Relaxed point defects in Zr7In2Rh (P4/mmm)

Each is one defect in a periodic cell, named by the atoms that it adds and removes. Nearby atoms may have rearranged, and its site needn't be the most stable one. Unless it was free, the lattice is the bulk crystal's, which may come from another functional.

One In vacancy (In19Rh10Zr70), relaxed in r2SCAN:
99
Lattice="-4.4739 -8.9479 0 -8.9479 4.4739 0 -13.4218 -8.9479 -21.3235" pbc="T T T"
Zr -17.893 -15.656 -21.315
Zr -24.605 -13.425 -21.315
Zr -20.131 -13.425 -21.313
Zr -15.659 -13.422 -21.32
Zr -22.373 -11.187 -21.313
Zr -17.893 -11.183 -21.313
Zr -20.134 -8.945 -21.314
Zr -15.662 -8.946 -21.316
Zr -22.373 -6.714 -21.315
Zr -17.896 -6.711 -21.321
In -22.389 -13.43 -19.088
In -17.889 -13.442 -19.088
Zr -24.6 -11.188 -19.083
Zr -20.133 -11.186 -19.089
Zr -15.667 -11.184 -19.084
In -22.377 -8.93 -19.088
In -17.877 -8.941 -19.088
Zr -20.135 -6.72 -19.084
Zr -15.657 -6.705 -19.084
Zr -20.133 -13.423 -16.877
Zr -15.659 -13.422 -16.869
Zr -22.371 -11.185 -16.878
Zr -17.894 -11.185 -16.878
Zr -13.425 -11.182 -16.875
Zr -20.132 -8.946 -16.877
Zr -15.654 -8.944 -16.875
Zr -17.896 -6.712 -16.868
Zr -13.418 -6.713 -16.872
Zr -20.135 -4.478 -16.873
In -13.423 -13.419 -14.616
Zr -20.133 -11.185 -14.616
Zr -15.661 -11.187 -14.619
In -17.893 -8.947 -14.616
In -13.422 -8.949 -14.631
Zr -20.13 -6.714 -14.618
Zr -15.66 -6.71 -14.618
Zr -11.183 -6.71 -14.619
In -17.899 -4.475 -14.616
In -13.421 -4.476 -14.616
Zr -17.893 -11.182 -12.406
Zr -13.421 -11.182 -12.404
Zr -20.136 -8.946 -12.407
Zr -15.655 -8.949 -12.405
Zr -11.188 -8.946 -12.405
Zr -17.895 -6.711 -12.406
Zr -13.423 -6.714 -12.404
Zr -8.949 -6.714 -12.406
Zr -15.656 -4.475 -12.407
Zr -11.185 -4.474 -12.406
Rh -11.185 -11.183 -10.669
Rh -17.896 -8.946 -10.669
Rh -13.422 -8.948 -10.66
Rh -15.66 -6.712 -10.665
Rh -11.186 -6.712 -10.663
Rh -17.895 -4.475 -10.67
Rh -13.421 -4.474 -10.668
Rh -8.948 -4.474 -10.668
Rh -15.659 -2.237 -10.67
Rh -11.183 -2.238 -10.663
Zr -15.659 -8.947 -8.924
Zr -11.184 -8.948 -8.926
Zr -17.897 -6.709 -8.927
Zr -13.423 -6.711 -8.927
Zr -8.946 -6.71 -8.927
Zr -15.659 -4.474 -8.928
Zr -11.184 -4.475 -8.927
Zr -6.71 -4.475 -8.927
Zr -13.422 -2.236 -8.929
Zr -8.947 -2.237 -8.926
In -13.421 -8.948 -6.717
In -8.948 -8.948 -6.717
Zr -15.658 -6.709 -6.716
Zr -11.184 -6.708 -6.716
Zr -6.711 -6.712 -6.716
In -13.422 -4.474 -6.72
In -8.947 -4.474 -6.718
Zr -11.187 -2.236 -6.717
Zr -6.71 -2.236 -6.716
In -13.422 0 -6.718
Zr -6.707 -8.951 -4.452
Zr -13.42 -6.707 -4.451
Zr -8.948 -6.711 -4.45
Zr -11.189 -4.471 -4.451
Zr -13.425 -2.241 -4.451
Zr -11.185 -0.001 -4.451
Zr -6.71 -4.474 -4.448
Zr -8.948 -2.238 -4.449
Zr -4.474 -2.237 -4.447
Zr -6.712 0 -4.448
Zr -11.186 -6.711 -2.225
Zr -6.711 -6.709 -2.225
In -13.422 -4.473 -2.199
In -8.951 -4.475 -2.22
In -4.472 -4.477 -2.22
Zr -11.184 -2.237 -2.225
Zr -6.711 -2.236 -2.221
Zr -2.237 -2.236 -2.225
In -8.95 0.004 -2.22
In -4.471 0.002 -2.221
